Relaxed point defects in Mg2SnSe4 (I-4)

Each is one defect in a periodic cell, named by the atoms that it adds and removes. Nearby atoms may have rearranged, and its site needn't be the most stable one. Unless it was free, the lattice is the bulk crystal's, which may come from another functional.

One Se vacancy (Mg18Se35Sn9), relaxed in r2SCAN+rVV10:
62
Lattice="0 0 -11.633 8.6289 -8.6289 -5.8165 -17.2578 0 11.633" pbc="T T T"
Se 7.302 -7.407 -12.967
Sn 2.882 -8.627 -11.628
Mg 0.003 -5.764 -11.615
Mg 5.799 -5.828 -11.634
Sn 2.873 -2.896 -11.649
Mg 0.006 -0.016 -11.605
Se -1.586 -7.104 -10.06
Se 4.173 -7.109 -10.056
Se 1.547 -4.383 -10.071
Se -1.553 -1.339 -10.029
Mg 0.029 -2.84 -8.64
Se -4.392 -7.074 -7.491
Se 1.521 -7.072 -7.381
Se -1.54 -4.458 -7.381
Se 4.241 -4.475 -7.39
Se -4.221 -1.288 -7.38
Mg -2.954 -8.61 -5.935
Mg 2.854 -2.916 -5.852
Mg 2.89 -8.622 -5.823
Sn -0.015 -5.767 -5.826
Sn -5.8 -5.724 -5.838
Mg -2.789 -2.8 -5.818
Se -7.056 -7.269 -4.257
Se -1.381 -7.314 -4.33
Se 4.48 -7.301 -4.268
Se -10.196 -4.253 -4.259
Se 1.312 -4.275 -4.257
Se -4.424 -4.218 -4.32
Se -7.068 -1.539 -4.273
Se -1.26 -1.503 -4.245
Mg -2.894 -5.768 -2.954
Mg -8.691 -5.833 -2.86
Mg 2.893 -5.789 -2.913
Mg -2.865 -0.055 -2.946
Mg -8.626 -0.011 -2.918
Se -4.451 -7.32 -1.555
Se -7.184 -4.142 -1.599
Se -10.182 -1.575 -1.596
Se 1.275 -1.622 -1.566
Se 1.343 -7.327 -1.55
Se -12.845 -4.231 -1.542
Se -1.377 -4.236 -1.541
Se -4.4 -1.591 -1.539
Mg -5.534 -5.452 -0.232
Sn -2.906 -8.619 0.021
Sn -8.672 -2.837 0.013
Sn -2.828 -2.844 0.015
Sn -8.229 -8.454 0.381
Se -13.055 -1.351 1.503
Se -9.907 -4.421 1.566
Se -4.179 -4.368 1.587
Se -7.335 -1.319 1.551
Mg -11.517 -2.887 2.888
Mg -5.777 -2.836 2.928
Se -7.325 -4.429 4.225
Se -9.968 -7.119 4.25
Se -15.728 -1.319 4.338
Se -10.025 -1.302 4.272
Sn -11.484 -5.771 5.795
Mg -8.657 -2.874 5.817
Se -12.896 -1.495 7.376
Mg -14.567 -0.037 8.657
